Relaxed structures: La4Ge2As

In La4Ge2As, one As atom in 4 was replaced by Si, Sb or Bi. All runs used one cell of 28 atoms, in which the atoms and the lattice relaxed.

La4Ge2As (I-42d), relaxed in r2SCAN:
{"group": "I-42d", "cell": {"a": 9.346, "c": 9.32}, "sites": [["As", "4a", 0, 0, 0], ["Ge", "8d", 0.126, 0.25, 0.625], ["La", "16e", 0.0675, 0.1844, 0.3094]]}

La4Ge2As (I-42d), relaxed in PBEsol:
{"group": "I-42d", "cell": {"a": 9.191, "c": 9.147}, "sites": [["As", "4a", 0, 0, 0], ["Ge", "8d", 0.1257, 0.25, 0.625], ["La", "16e", 0.0694, 0.1821, 0.3059]]}

La4Ge2As (I-42d), relaxed in HSE06:
{"group": "I-42d", "cell": {"a": 9.338, "c": 9.311}, "sites": [["As", "4a", 0, 0, 0], ["Ge", "8d", 0.126, 0.25, 0.625], ["La", "16e", 0.0667, 0.1853, 0.3098]]}

La4Ge2As (I-42d), relaxed in HISS:
{"group": "I-42d", "cell": {"a": 9.345, "c": 9.324}, "sites": [["As", "4a", 0, 0, 0], ["Ge", "8d", 0.126, 0.25, 0.625], ["La", "16e", 0.0664, 0.1856, 0.3105]]}

Si substituting for As in La4Ge2As (I-42d), 1 in 4, relaxed in r2SCAN:
{"group": "P-4", "cell": {"a": 9.355, "c": 9.335}, "sites": [["As", "1d", 0.5, 0.5, 0.5], ["As", "2g", 0, 0.5, 0.2495], ["Ge", "4h", 0.1259, 0.2511, 0.624], ["Ge", "4h", 0.2522, 0.6257, 0.874], ["La", "4h", 0.0652, 0.3152, 0.9405], ["La", "4h", 0.0668, 0.1836, 0.3075], ["La", "4h", 0.1849, 0.5681, 0.5595], ["La", "4h", 0.3155, 0.5684, 0.1899], ["Si", "1a", 0, 0, 0]]}

Si substituting for As in La4Ge2As (I-42d), 1 in 4, relaxed in PBEsol:
{"group": "P-4", "cell": {"a": 9.196, "c": 9.158}, "sites": [["As", "1d", 0.5, 0.5, 0.5], ["As", "2g", 0, 0.5, 0.25], ["Ge", "4h", 0.1254, 0.251, 0.6242], ["Ge", "4h", 0.252, 0.6255, 0.8744], ["La", "4h", 0.0676, 0.3183, 0.9444], ["La", "4h", 0.0691, 0.1813, 0.3044], ["La", "4h", 0.1825, 0.5701, 0.5562], ["La", "4h", 0.3176, 0.5704, 0.1938], ["Si", "1a", 0, 0, 0]]}

Si substituting for As in La4Ge2As (I-42d), 1 in 4, relaxed in HSE06:
{"group": "P-4", "cell": {"a": 9.348, "c": 9.327}, "sites": [["As", "1d", 0.5, 0.5, 0.5], ["As", "2g", 0, 0.5, 0.2493], ["Ge", "4h", 0.1259, 0.2511, 0.6239], ["Ge", "4h", 0.252, 0.6257, 0.8741], ["La", "4h", 0.0647, 0.3142, 0.9399], ["La", "4h", 0.0657, 0.1846, 0.308], ["La", "4h", 0.1859, 0.5672, 0.5601], ["La", "4h", 0.3145, 0.5674, 0.1895], ["Si", "1a", 0, 0, 0]]}

Si substituting for As in La4Ge2As (I-42d), 1 in 4, relaxed in HISS:
{"group": "P-4", "cell": {"a": 9.356, "c": 9.339}, "sites": [["As", "1d", 0.5, 0.5, 0.5], ["As", "2g", 0, 0.5, 0.2492], ["Ge", "4h", 0.126, 0.2511, 0.6238], ["Ge", "4h", 0.252, 0.6256, 0.8741], ["La", "4h", 0.0643, 0.3138, 0.9391], ["La", "4h", 0.0652, 0.1849, 0.3085], ["La", "4h", 0.1863, 0.5669, 0.5607], ["La", "4h", 0.3142, 0.567, 0.1887], ["Si", "1a", 0, 0, 0]]}

Sb substituting for As in La4Ge2As (I-42d), 1 in 4, relaxed in r2SCAN:
{"group": "P-4", "cell": {"a": 9.396, "c": 9.352}, "sites": [["As", "1d", 0.5, 0.5, 0.5], ["As", "2g", 0, 0.5, 0.2509], ["Ge", "4h", 0.1276, 0.2505, 0.6254], ["Ge", "4h", 0.2514, 0.6265, 0.8747], ["La", "4h", 0.0677, 0.1863, 0.312], ["La", "4h", 0.0691, 0.3269, 0.9376], ["La", "4h", 0.185, 0.5668, 0.5596], ["La", "4h", 0.3148, 0.5672, 0.1908], ["Sb", "1a", 0, 0, 0]]}

Sb substituting for As in La4Ge2As (I-42d), 1 in 4, relaxed in PBEsol:
{"group": "P-4", "cell": {"a": 9.234, "c": 9.187}, "sites": [["As", "1d", 0.5, 0.5, 0.5], ["As", "2g", 0, 0.5, 0.2519], ["Ge", "4h", 0.1262, 0.2506, 0.6264], ["Ge", "4h", 0.252, 0.6277, 0.875], ["La", "4h", 0.07, 0.1846, 0.3098], ["La", "4h", 0.0702, 0.3296, 0.9417], ["La", "4h", 0.1828, 0.569, 0.557], ["La", "4h", 0.3171, 0.57, 0.1944], ["Sb", "1a", 0, 0, 0]]}

Sb substituting for As in La4Ge2As (I-42d), 1 in 4, relaxed in HSE06:
{"group": "P-4", "cell": {"a": 9.389, "c": 9.335}, "sites": [["As", "1d", 0.5, 0.5, 0.5], ["As", "2g", 0, 0.5, 0.2507], ["Ge", "4h", 0.1278, 0.2504, 0.6253], ["Ge", "4h", 0.2512, 0.6266, 0.8748], ["La", "4h", 0.0668, 0.1871, 0.3121], ["La", "4h", 0.0684, 0.3256, 0.9373], ["La", "4h", 0.1858, 0.5659, 0.56], ["La", "4h", 0.3139, 0.5661, 0.1903], ["Sb", "1a", 0, 0, 0]]}

Sb substituting for As in La4Ge2As (I-42d), 1 in 4, relaxed in HISS:
{"group": "P-4", "cell": {"a": 9.396, "c": 9.346}, "sites": [["As", "1d", 0.5, 0.5, 0.5], ["As", "2g", 0, 0.5, 0.2505], ["Ge", "4h", 0.1279, 0.2504, 0.6251], ["Ge", "4h", 0.2511, 0.6264, 0.8748], ["La", "4h", 0.0664, 0.1872, 0.3127], ["La", "4h", 0.0682, 0.3253, 0.9365], ["La", "4h", 0.1861, 0.5656, 0.5606], ["La", "4h", 0.3136, 0.5656, 0.1896], ["Sb", "1a", 0, 0, 0]]}

Bi substituting for As in La4Ge2As (I-42d), 1 in 4, relaxed in r2SCAN:
{"group": "P-4", "cell": {"a": 9.408, "c": 9.368}, "sites": [["As", "1d", 0.5, 0.5, 0.5], ["As", "2g", 0, 0.5, 0.2513], ["Bi", "1a", 0, 0, 0], ["Ge", "4h", 0.1278, 0.2505, 0.626], ["Ge", "4h", 0.252, 0.6268, 0.8747], ["La", "4h", 0.0681, 0.1873, 0.3139], ["La", "4h", 0.0691, 0.3306, 0.937], ["La", "4h", 0.1851, 0.5664, 0.5601], ["La", "4h", 0.3145, 0.5673, 0.1908]]}

Bi substituting for As in La4Ge2As (I-42d), 1 in 4, relaxed in PBEsol:
{"group": "P-4", "cell": {"a": 9.245, "c": 9.207}, "sites": [["As", "1d", 0.5, 0.5, 0.5], ["As", "2g", 0, 0.5, 0.2528], ["Bi", "1a", 0, 0, 0], ["Ge", "4h", 0.1263, 0.2507, 0.6272], ["Ge", "4h", 0.2527, 0.6284, 0.875], ["La", "4h", 0.0703, 0.3336, 0.9411], ["La", "4h", 0.0705, 0.1857, 0.312], ["La", "4h", 0.1829, 0.5688, 0.5576], ["La", "4h", 0.3168, 0.5703, 0.1944]]}

Bi substituting for As in La4Ge2As (I-42d), 1 in 4, relaxed in HSE06:
{"group": "P-4", "cell": {"a": 9.402, "c": 9.351}, "sites": [["As", "1d", 0.5, 0.5, 0.5], ["As", "2g", 0, 0.5, 0.2511], ["Bi", "1a", 0, 0, 0], ["Ge", "4h", 0.1281, 0.2504, 0.6259], ["Ge", "4h", 0.2517, 0.6269, 0.8747], ["La", "4h", 0.0672, 0.1881, 0.3141], ["La", "4h", 0.0685, 0.3292, 0.9368], ["La", "4h", 0.1858, 0.5655, 0.5603], ["La", "4h", 0.3136, 0.5663, 0.1903]]}

Bi substituting for As in La4Ge2As (I-42d), 1 in 4, relaxed in HISS:
{"group": "P-4", "cell": {"a": 9.409, "c": 9.361}, "sites": [["As", "1d", 0.5, 0.5, 0.5], ["As", "2g", 0, 0.5, 0.2507], ["Bi", "1a", 0, 0, 0], ["Ge", "4h", 0.1283, 0.2503, 0.6257], ["Ge", "4h", 0.2516, 0.6267, 0.8747], ["La", "4h", 0.0668, 0.1882, 0.3145], ["La", "4h", 0.0682, 0.3289, 0.9359], ["La", "4h", 0.1861, 0.5651, 0.561], ["La", "4h", 0.3133, 0.5657, 0.1896]]}
